Relaxed structures from a DFT study of the Σ13 (31-40)[0001] symmetric tilt grain boundary in hcp Zr

They can include metastable forms and reference structures, such as a clean host or a free molecule. Learned potentials proposed many of the starting structures, and made any amorphous part.

One form of the boundary (Zr68), relaxed in r2SCAN:
68
Lattice="5.154 0 0 0 11.7003 0 0 0 26.6245" pbc="T T T"
Zr 1.289 11.679 0.116
Zr 3.866 1.748 0.8
Zr 1.289 8.563 1.055
Zr 1.289 5.409 1.499
Zr 3.866 10.362 1.456
Zr 1.289 2.34 2.625
Zr 3.866 7.079 2.642
Zr 3.866 4.045 2.825
Zr 1.289 10.989 3.076
Zr 3.866 0.974 4.267
Zr 1.289 5.261 4.35
Zr 1.289 8.172 4.431
Zr 3.866 9.661 4.476
Zr 3.866 3.811 5.809
Zr 1.289 2.322 5.855
Zr 1.289 11.112 5.935
Zr 3.866 6.824 6.018
Zr 1.289 5.139 7.209
Zr 3.866 9.896 7.46
Zr 3.866 1.229 7.643
Zr 1.289 8.19 7.66
Zr 3.866 4.512 8.829
Zr 1.289 11.26 8.787
Zr 1.289 2.712 9.23
Zr 3.866 7.598 9.485
Zr 1.289 5.829 10.169
Zr 3.866 10.824 10.438
Zr 1.289 9.009 10.915
Zr 3.866 2.237 11.035
Zr 1.289 0.479 11.725
Zr 3.866 5.371 11.872
Zr 1.289 3.613 12.563
Zr 3.866 8.541 12.683
Zr 1.289 6.727 13.16
Zr 3.866 0.021 13.428
Zr 1.289 9.953 14.112
Zr 3.866 3.138 14.367
Zr 1.289 1.338 14.769
Zr 3.866 6.291 14.811
Zr 3.866 9.36 15.937
Zr 1.289 4.621 15.954
Zr 1.289 7.655 16.137
Zr 3.866 0.711 16.388
Zr 1.289 10.727 17.579
Zr 3.866 3.528 17.743
Zr 3.866 6.439 17.662
Zr 1.289 2.04 17.788
Zr 1.289 7.89 19.122
Zr 3.866 0.589 19.247
Zr 3.866 9.378 19.167
Zr 1.289 4.877 19.33
Zr 3.866 6.561 20.522
Zr 1.289 1.805 20.772
Zr 3.866 3.51 20.972
Zr 1.289 10.471 20.956
Zr 3.866 0.441 22.099
Zr 1.289 7.188 22.141
Zr 3.866 8.988 22.542
Zr 1.289 4.102 22.797
Zr 3.866 5.871 23.482
Zr 1.289 0.876 23.75
Zr 3.866 2.691 24.227
Zr 1.289 9.463 24.347
Zr 3.866 11.222 25.038
Zr 1.289 6.329 25.184
Zr 3.866 8.087 25.875
Zr 1.289 3.159 25.995
Zr 3.866 4.974 26.472

One form of the boundary (Zr68), relaxed in r2SCAN:
68
Lattice="5.154 0 0 0 11.7003 0 0 0 26.6246" pbc="T T T"
Zr 1.289 0.479 0.052
Zr 3.866 2.237 0.742
Zr 1.289 9.009 0.862
Zr 3.866 10.824 1.34
Zr 1.289 5.829 1.608
Zr 3.866 7.598 2.293
Zr 1.289 2.713 2.547
Zr 3.866 4.512 2.948
Zr 1.289 11.26 2.991
Zr 3.866 1.23 4.134
Zr 1.289 8.191 4.117
Zr 3.866 9.896 4.318
Zr 1.289 5.139 4.568
Zr 3.866 6.824 5.759
Zr 1.289 11.112 5.842
Zr 1.289 2.323 5.923
Zr 3.866 3.811 5.968
Zr 1.289 8.173 7.347
Zr 3.866 9.661 7.302
Zr 1.289 5.262 7.427
Zr 3.866 0.974 7.51
Zr 1.289 10.989 8.702
Zr 3.866 4.046 8.952
Zr 3.866 7.08 9.135
Zr 1.289 2.34 9.152
Zr 1.289 5.41 10.279
Zr 3.866 10.362 10.321
Zr 1.289 8.563 10.722
Zr 3.866 1.748 10.977
Zr 1.289 11.68 11.661
Zr 3.866 4.974 11.929
Zr 1.289 3.159 12.407
Zr 3.866 8.087 12.527
Zr 1.289 6.329 13.218
Zr 3.866 11.222 13.364
Zr 1.289 9.463 14.055
Zr 3.866 2.691 14.175
Zr 1.289 0.877 14.652
Zr 3.866 5.871 14.92
Zr 1.289 4.102 15.605
Zr 3.866 8.988 15.859
Zr 3.866 0.44 16.303
Zr 1.289 7.188 16.261
Zr 3.866 3.51 17.43
Zr 1.289 10.471 17.446
Zr 1.289 1.804 17.63
Zr 3.866 6.561 17.88
Zr 1.289 4.876 19.072
Zr 3.866 0.588 19.154
Zr 3.866 9.378 19.235
Zr 1.289 7.889 19.28
Zr 1.289 2.039 20.614
Zr 3.866 3.528 20.659
Zr 3.866 6.438 20.74
Zr 1.289 10.726 20.822
Zr 3.866 0.711 22.014
Zr 1.289 7.655 22.264
Zr 1.289 4.621 22.448
Zr 3.866 9.36 22.464
Zr 1.289 1.338 23.633
Zr 3.866 6.291 23.591
Zr 3.866 3.137 24.035
Zr 1.289 9.952 24.289
Zr 3.866 0.021 24.974
Zr 1.289 6.727 25.242
Zr 3.866 8.541 25.719
Zr 1.289 3.613 25.839
Zr 3.866 5.371 26.53

One form of the boundary (Zr64), relaxed in r2SCAN:
64
Lattice="5.154 0 0 0 11.7003 0 0 0 24.6971" pbc="T T T"
Zr 2.579 8.677 0.387
Zr 5.152 1.724 0.495
Zr 2.579 5.453 1.002
Zr 5.15 10.366 1.036
Zr 0.006 7.17 1.54
Zr 2.575 2.155 2.262
Zr 0.003 4.072 2.281
Zr 2.568 10.892 2.858
Zr 2.595 7.678 3.337
Zr 5.152 0.914 3.667
Zr 5.144 9.392 4.016
Zr 2.584 4.515 4.08
Zr 0.032 6.272 4.616
Zr 5.147 3.433 5.486
Zr 2.575 1.397 5.778
Zr 2.546 9.82 5.809
Zr 2.638 6.675 6.219
Zr 5.146 11.388 6.692
Zr 5.053 8.456 6.974
Zr 2.562 4.012 7.303
Zr 5.131 2.37 8.026
Zr 5.142 5.665 8.234
Zr 2.607 10.787 8.671
Zr 2.587 7.636 8.836
Zr 2.568 1.982 9.695
Zr 0.002 9.167 9.843
Zr 5.147 0.365 10.273
Zr 2.572 5.049 10.306
Zr 5.148 3.48 10.888
Zr 5.138 6.713 11.336
Zr 2.583 8.726 11.55
Zr 2.578 11.632 12.016
Zr 2.575 3.023 12.735
Zr 0.002 9.977 12.843
Zr 0.004 1.334 13.384
Zr 2.575 6.248 13.351
Zr 5.148 4.53 13.888
Zr 5.151 7.628 14.629
Zr 2.579 9.546 14.61
Zr 2.586 0.808 15.207
Zr 2.559 4.022 15.686
Zr 0.002 10.787 16.015
Zr 0.01 2.308 16.364
Zr 2.57 7.186 16.429
Zr 5.122 5.428 16.965
Zr 0.007 8.267 17.835
Zr 2.579 10.303 18.127
Zr 2.608 1.881 18.157
Zr 2.517 5.025 18.568
Zr 0.008 0.312 19.04
Zr 0.101 3.244 19.322
Zr 2.592 7.688 19.652
Zr 0.023 9.331 20.375
Zr 0.012 6.036 20.583
Zr 2.547 0.913 21.019
Zr 2.567 4.064 21.184
Zr 2.586 9.718 22.043
Zr 5.152 2.533 22.191
Zr 0.007 11.335 22.622
Zr 2.582 6.652 22.655
Zr 0.006 8.22 23.237
Zr 0.016 4.987 23.685
Zr 2.571 2.974 23.899
Zr 2.576 0.069 24.364

One form of the boundary (Zr130), relaxed in r2SCAN:
130
Lattice="10.308 0 0 0 11.7003 0 0 0 25.2964" pbc="T T T"
Zr 9.084 3.511 0.242
Zr 3.958 3.44 0.314
Zr 1.369 10.246 0.532
Zr 6.486 10.241 0.475
Zr 9.094 0.364 0.783
Zr 3.932 0.392 0.85
Zr 1.345 7.138 1.121
Zr 6.532 7.127 1.113
Zr 3.956 8.792 1.918
Zr 9.082 8.837 1.862
Zr 1.46 3.997 2.091
Zr 6.465 3.968 2.1
Zr 9.076 5.791 2.387
Zr 3.935 5.796 2.453
Zr 6.545 0.828 2.575
Zr 1.324 0.876 2.59
Zr 9.165 2.709 3.24
Zr 1.354 9.397 3.714
Zr 4.003 2.407 3.765
Zr 6.535 9.405 3.762
Zr 3.971 11.032 3.812
Zr 9.094 11.094 3.895
Zr 1.292 6.42 4.067
Zr 6.464 6.398 4.102
Zr 1.709 0.472 5.37
Zr 6.343 0.505 5.422
Zr 1.395 3.491 5.371
Zr 6.594 3.48 5.444
Zr 9.036 8.053 5.427
Zr 9.151 4.991 5.495
Zr 3.946 5.053 5.495
Zr 3.893 8.07 5.463
Zr 9.335 1.664 5.864
Zr 1.283 6.483 6.811
Zr 6.479 6.365 6.857
Zr 8.955 10.944 6.957
Zr 3.909 11.182 7.048
Zr 6.412 9.4 7.141
Zr 1.338 9.464 7.119
Zr 3.91 2.537 7.208
Zr 8.584 3.055 7.987
Zr 1.258 0.936 8.16
Zr 6.446 0.886 8.274
Zr 3.751 6.004 8.476
Zr 8.97 5.991 8.592
Zr 1.196 4.028 8.69
Zr 6.162 4.244 9.006
Zr 3.816 8.998 9.027
Zr 8.976 8.976 9.041
Zr 1.236 7.285 9.824
Zr 6.371 7.335 9.832
Zr 3.811 0.58 10.028
Zr 8.988 0.518 10.06
Zr 1.248 10.396 10.335
Zr 6.386 10.417 10.414
Zr 3.72 3.634 10.647
Zr 8.92 3.747 10.765
Zr 1.202 1.916 11.306
Zr 6.394 1.943 11.307
Zr 3.819 6.856 11.57
Zr 8.926 6.875 11.625
Zr 1.226 5.02 11.931
Zr 6.323 5.02 12.069
Zr 8.969 9.934 12.206
Zr 3.792 9.952 12.19
Zr 1.224 8.189 12.89
Zr 6.35 8.26 12.962
Zr 3.822 1.46 13.123
Zr 8.939 1.454 13.18
Zr 1.214 11.336 13.431
Zr 6.376 11.308 13.498
Zr 3.776 4.573 13.761
Zr 8.963 4.563 13.769
Zr 1.226 2.863 14.51
Zr 6.352 2.908 14.567
Zr 3.843 7.733 14.748
Zr 8.848 7.703 14.739
Zr 1.232 5.91 15.035
Zr 6.373 5.904 15.101
Zr 8.984 10.824 15.238
Zr 3.763 10.872 15.224
Zr 1.143 8.991 15.888
Zr 3.773 2.295 16.41
Zr 8.954 2.303 16.362
Zr 6.305 9.293 16.413
Zr 1.214 0.606 16.543
Zr 6.337 0.668 16.46
Zr 9.016 5.28 16.716
Zr 3.844 5.302 16.75
Zr 8.913 8.21 18.019
Zr 8.599 11.228 18.018
Zr 1.272 3.647 18.076
Zr 6.415 3.63 18.111
Zr 6.362 6.647 18.143
Zr 1.157 6.709 18.143
Zr 3.714 8.22 18.093
Zr 3.965 11.196 18.07
Zr 0.973 10.036 18.512
Zr 9.025 5.217 19.46
Zr 3.829 5.335 19.505
Zr 1.353 0.756 19.606
Zr 6.399 0.519 19.696
Zr 8.97 2.237 19.767
Zr 3.896 2.3 19.789
Zr 6.398 9.164 19.856
Zr 1.724 8.645 20.635
Zr 9.05 10.765 20.808
Zr 3.862 10.814 20.923
Zr 6.557 5.696 21.124
Zr 1.338 5.71 21.24
Zr 9.112 7.672 21.338
Zr 1.332 2.725 21.689
Zr 6.492 2.703 21.675
Zr 4.146 7.456 21.654
Zr 3.937 4.365 22.481
Zr 9.072 4.415 22.472
Zr 6.497 11.12 22.676
Zr 1.32 11.183 22.708
Zr 9.06 1.304 22.984
Zr 3.922 1.283 23.063
Zr 6.588 8.067 23.295
Zr 1.388 7.953 23.413
Zr 3.914 9.757 23.955
Zr 9.106 9.784 23.955
Zr 6.489 4.844 24.218
Zr 1.383 4.826 24.274
Zr 9.082 6.68 24.58
Zr 3.985 6.68 24.717
Zr 6.516 1.748 24.838
Zr 1.339 1.766 24.854

One form of the boundary (Zr72), relaxed in r2SCAN:
72
Lattice="5.154 0 0 0 11.7003 0 0 0 28.1769" pbc="T T T"
Zr 2.596 1.891 0.071
Zr 0.035 3.674 0.789
Zr 2.605 10.379 0.78
Zr 0.017 0.504 1.289
Zr 2.582 7.117 1.458
Zr 0.012 8.925 1.992
Zr 2.644 4.117 2.871
Zr 0.02 6.063 2.949
Zr 2.604 0.936 3.101
Zr 2.583 9.342 3.597
Zr 0.06 2.586 3.949
Zr 5.114 11.241 4.137
Zr 2.585 6.687 4.751
Zr 5.032 5.172 5.593
Zr 0.006 8.533 5.626
Zr 2.67 2.037 5.943
Zr 2.589 10.607 5.93
Zr 5.14 0.118 7.104
Zr 2.547 4.827 7.292
Zr 5.134 3.127 7.68
Zr 2.581 8.029 7.7
Zr 5.125 6.349 8.413
Zr 2.56 11.33 8.789
Zr 5.134 9.413 9.038
Zr 2.559 2.582 9.425
Zr 5.138 0.816 10.114
Zr 2.552 5.864 10.245
Zr 5.132 4.05 10.7
Zr 2.558 8.986 10.906
Zr 5.131 7.234 11.569
Zr 2.559 0.402 11.879
Zr 5.138 10.246 12.343
Zr 2.558 3.585 12.518
Zr 5.131 1.794 13.087
Zr 2.557 6.801 13.375
Zr 5.143 4.974 13.764
Zr 2.558 9.81 14.16
Zr 2.549 1.321 14.869
Zr 5.119 8.026 14.877
Zr 5.137 11.197 15.377
Zr 2.572 4.583 15.546
Zr 5.142 2.775 16.081
Zr 5.134 5.637 17.038
Zr 2.51 7.583 16.959
Zr 2.55 10.764 17.189
Zr 2.571 2.359 17.685
Zr 5.094 9.115 18.037
Zr 0.04 0.459 18.226
Zr 2.569 5.013 18.839
Zr 5.148 3.168 19.715
Zr 0.122 6.528 19.682
Zr 2.565 1.093 20.019
Zr 2.484 9.663 20.031
Zr 0.014 11.582 21.193
Zr 2.607 6.873 21.38
Zr 2.573 3.671 21.789
Zr 0.02 8.573 21.768
Zr 0.029 5.352 22.501
Zr 2.594 0.37 22.878
Zr 0.02 2.287 23.127
Zr 2.595 9.119 23.513
Zr 0.016 10.884 24.203
Zr 2.602 5.836 24.334
Zr 0.022 7.65 24.789
Zr 2.596 2.714 24.994
Zr 0.023 4.467 25.658
Zr 2.595 11.298 25.968
Zr 0.016 1.454 26.432
Zr 2.596 8.115 26.607
Zr 0.023 9.907 27.175
Zr 2.597 4.899 27.463
Zr 0.012 6.727 27.853

One form of the boundary (Zr72), relaxed in r2SCAN:
72
Lattice="5.154 0 0 0 11.7003 0 0 0 28.1764" pbc="T T T"
Zr 5.135 3.136 0.445
Zr 2.555 9.9 0.651
Zr 5.129 0.013 1.106
Zr 2.56 6.666 1.237
Zr 5.136 8.431 1.926
Zr 2.557 3.562 2.313
Zr 5.137 5.48 2.562
Zr 2.548 0.498 2.939
Zr 0.004 2.179 3.651
Zr 2.557 8.977 3.672
Zr 5.124 10.677 4.06
Zr 2.563 5.968 4.247
Zr 0.013 4.757 5.421
Zr 0.093 7.887 5.408
Zr 2.583 2.683 5.725
Zr 2.455 11.023 5.758
Zr 0.008 0.837 6.601
Zr 2.537 5.391 7.214
Zr 2.638 8.436 7.402
Zr 0.006 3.492 7.754
Zr 0.027 6.786 8.25
Zr 2.597 0.213 8.402
Zr 0.068 9.967 8.48
Zr 2.589 3.075 9.359
Zr 0.005 1.268 9.893
Zr 2.594 6.354 10.062
Zr 0.028 4.529 10.571
Zr 2.612 9.524 10.562
Zr 0.019 7.741 11.28
Zr 2.589 0.877 11.675
Zr 0.02 10.75 12.065
Zr 2.6 4.057 12.352
Zr 0.019 2.265 12.921
Zr 2.593 7.304 13.096
Zr 0.018 5.448 13.56
Zr 2.6 10.317 13.87
Zr 0.019 8.565 14.534
Zr 2.599 1.8 14.739
Zr 0.025 11.687 15.194
Zr 2.594 5.035 15.325
Zr 0.018 3.269 16.015
Zr 2.597 8.138 16.401
Zr 0.017 6.221 16.65
Zr 2.606 11.202 17.027
Zr 5.15 9.522 17.739
Zr 2.597 2.723 17.76
Zr 0.03 1.023 18.148
Zr 2.591 5.732 18.335
Zr 5.061 3.813 19.497
Zr 5.141 6.943 19.509
Zr 2.699 0.678 19.846
Zr 2.571 9.018 19.813
Zr 5.146 10.863 20.689
Zr 2.617 6.309 21.302
Zr 2.516 3.264 21.49
Zr 5.148 8.208 21.842
Zr 5.127 4.914 22.338
Zr 2.557 11.487 22.49
Zr 5.086 1.733 22.568
Zr 2.565 8.625 23.447
Zr 5.149 10.433 23.982
Zr 2.56 5.346 24.15
Zr 2.542 2.176 24.651
Zr 5.126 7.171 24.659
Zr 5.135 3.959 25.368
Zr 2.565 10.824 25.763
Zr 5.134 0.95 26.153
Zr 2.554 7.644 26.441
Zr 5.135 9.435 27.009
Zr 2.561 4.396 27.184
Zr 5.136 6.252 27.648
Zr 2.554 1.383 27.958

The cleaved cell (Zr68, net moment 1.3 μB), relaxed in r2SCAN:
68
Lattice="5.154 0 0 0 11.7003 0 0 0 39.6245" pbc="T T F"
Zr 3.869 1.603 6.951
Zr 1.292 11.285 7.42
Zr 3.869 4.526 7.533
Zr 1.292 2.833 8.032
Zr 3.869 8.089 8.241
Zr 1.292 6.071 8.786
Zr 3.869 10.984 9.143
Zr 1.292 9.256 9.581
Zr 3.869 2.538 9.898
Zr 1.292 0.694 10.313
Zr 3.869 5.705 10.453
Zr 1.292 3.868 11.094
Zr 3.869 8.748 11.364
Zr 1.292 6.931 11.887
Zr 3.869 0.233 12.157
Zr 1.292 10.125 12.647
Zr 3.869 3.433 12.911
Zr 1.292 1.597 13.413
Zr 3.869 6.519 13.686
Zr 1.292 4.721 14.237
Zr 3.869 9.68 14.48
Zr 1.292 7.873 14.981
Zr 3.869 1.154 15.255
Zr 1.292 11.035 15.765
Zr 3.869 4.287 16.053
Zr 1.292 2.473 16.568
Zr 3.869 7.432 16.816
Zr 1.292 5.629 17.346
Zr 3.869 10.592 17.597
Zr 1.292 8.783 18.109
Zr 3.869 2.033 18.389
Zr 1.292 0.225 18.902
Zr 3.869 5.181 19.169
Zr 1.292 3.373 19.689
Zr 3.869 8.337 19.935
Zr 1.292 6.529 20.456
Zr 3.869 11.485 20.723
Zr 1.292 9.677 21.235
Zr 3.869 2.927 21.516
Zr 1.292 1.118 22.028
Zr 3.869 6.081 22.278
Zr 1.292 4.278 22.809
Zr 3.869 9.237 23.057
Zr 1.292 7.423 23.572
Zr 3.869 0.674 23.86
Zr 1.292 10.556 24.369
Zr 3.869 3.837 24.644
Zr 1.292 2.03 25.145
Zr 3.869 6.989 25.388
Zr 1.292 5.191 25.939
Zr 3.869 10.113 26.212
Zr 1.292 8.277 26.713
Zr 3.869 1.584 26.978
Zr 1.292 11.477 27.467
Zr 3.869 4.779 27.738
Zr 1.292 2.962 28.26
Zr 3.869 7.841 28.53
Zr 1.292 6.004 29.172
Zr 3.869 11.016 29.312
Zr 1.292 9.172 29.726
Zr 3.869 2.453 30.043
Zr 1.292 0.726 30.481
Zr 3.869 5.639 30.838
Zr 1.292 3.621 31.383
Zr 3.869 8.876 31.592
Zr 1.292 7.184 32.091
Zr 3.869 0.425 32.204
Zr 1.292 10.107 32.673

The cleaved cell (Zr68, net moment 4 μB), relaxed in r2SCAN under constraints:
68
Lattice="5.154 0 0 0 11.7003 0 0 0 39.6245" pbc="T T F"
Zr 3.864 2.735 6.799
Zr 1.287 0.724 7.3
Zr 3.864 5.683 7.415
Zr 1.287 3.956 7.907
Zr 3.864 9.179 8.099
Zr 1.287 7.212 8.638
Zr 3.864 0.421 9.007
Zr 1.287 10.379 9.443
Zr 3.864 3.65 9.744
Zr 1.287 1.817 10.215
Zr 3.864 6.825 10.341
Zr 1.287 4.985 10.95
Zr 3.864 9.871 11.216
Zr 1.287 8.062 11.778
Zr 3.864 1.356 12.043
Zr 1.287 11.246 12.524
Zr 3.864 4.541 12.748
Zr 1.287 2.731 13.331
Zr 3.864 7.647 13.563
Zr 1.287 5.827 14.093
Zr 3.864 10.792 14.333
Zr 1.287 9.013 14.893
Zr 3.864 2.281 15.152
Zr 1.287 0.448 15.638
Zr 3.864 5.371 15.859
Zr 1.287 3.613 16.549
Zr 3.864 8.541 16.669
Zr 1.287 6.727 17.146
Zr 3.864 0.021 17.415
Zr 1.287 9.953 18.099
Zr 3.864 3.138 18.354
Zr 1.287 1.338 18.755
Zr 3.864 6.291 18.797
Zr 1.287 4.621 19.941
Zr 3.864 9.36 19.924
Zr 1.287 7.655 20.124
Zr 3.864 0.711 20.375
Zr 3.864 6.439 21.649
Zr 1.287 10.727 21.566
Zr 3.864 3.528 21.729
Zr 1.287 2.04 21.775
Zr 1.287 7.89 23.108
Zr 3.864 0.589 23.234
Zr 3.864 9.378 23.153
Zr 1.287 4.877 23.317
Zr 3.864 6.561 24.508
Zr 1.287 1.805 24.759
Zr 1.287 10.471 24.942
Zr 3.864 3.51 24.959
Zr 3.864 0.441 26.085
Zr 1.287 7.188 26.127
Zr 3.864 8.988 26.529
Zr 1.287 4.102 26.784
Zr 3.864 5.871 27.468
Zr 1.287 0.876 27.736
Zr 3.864 2.691 28.214
Zr 1.287 9.463 28.334
Zr 3.864 11.222 29.024
Zr 1.287 6.34 29.272
Zr 3.864 8.181 29.823
Zr 1.287 3.197 29.966
Zr 3.864 5.023 30.527
Zr 1.287 11.682 30.7
Zr 3.864 1.87 31.18
Zr 1.287 8.547 31.405
Zr 3.864 10.722 32.136
Zr 1.287 5.152 32.154
Zr 1.287 1.875 32.826

The cleaved cell (Zr68, net moment 1.4 μB), relaxed in r2SCAN under constraints:
68
Lattice="5.154 0 0 0 11.7003 0 0 0 39.6245" pbc="T T F"
Zr 1.289 3.707 7.067
Zr 3.866 9.123 7.19
Zr 1.289 7.053 7.676
Zr 3.866 0.532 7.856
Zr 1.289 10.332 8.348
Zr 3.866 3.641 8.677
Zr 1.289 1.801 9.214
Zr 3.866 6.78 9.344
Zr 1.289 4.963 9.894
Zr 3.866 9.985 10.136
Zr 1.289 8.093 10.646
Zr 3.866 1.374 10.965
Zr 1.289 11.225 11.48
Zr 3.866 4.515 11.683
Zr 1.289 2.721 12.312
Zr 3.866 7.668 12.459
Zr 1.289 5.84 13.018
Zr 3.866 10.8 13.255
Zr 1.289 9.009 13.814
Zr 3.866 2.267 14.095
Zr 1.289 0.434 14.572
Zr 3.866 5.371 14.785
Zr 1.289 3.613 15.476
Zr 3.866 8.541 15.596
Zr 1.289 6.727 16.073
Zr 3.866 0.021 16.341
Zr 1.289 9.953 17.025
Zr 3.866 3.138 17.28
Zr 1.289 1.338 17.682
Zr 3.866 6.291 17.724
Zr 1.289 4.621 18.867
Zr 3.866 9.36 18.85
Zr 1.289 7.655 19.05
Zr 3.866 0.711 19.301
Zr 1.289 10.727 20.492
Zr 3.866 6.439 20.575
Zr 1.289 2.04 20.701
Zr 3.866 3.528 20.656
Zr 1.289 7.89 22.035
Zr 3.866 9.378 22.08
Zr 3.866 0.589 22.161
Zr 1.289 4.877 22.243
Zr 3.866 6.561 23.435
Zr 1.289 1.805 23.685
Zr 3.866 3.51 23.885
Zr 1.289 10.471 23.869
Zr 3.866 0.441 25.012
Zr 1.289 7.188 25.054
Zr 3.866 8.988 25.455
Zr 1.289 4.102 25.71
Zr 3.866 5.871 26.395
Zr 1.289 0.876 26.663
Zr 3.866 2.691 27.14
Zr 1.289 9.463 27.26
Zr 3.866 11.222 27.951
Zr 1.289 6.265 28.144
Zr 3.866 8.12 28.644
Zr 1.289 3.149 28.932
Zr 3.866 5.014 29.487
Zr 1.289 11.689 29.728
Zr 3.866 1.821 30.24
Zr 1.289 8.553 30.38
Zr 3.866 10.383 30.969
Zr 1.289 5.364 31.259
Zr 3.866 7.264 31.752
Zr 1.289 2.094 31.919
Zr 3.866 4.148 32.432
Zr 1.289 10.431 32.558
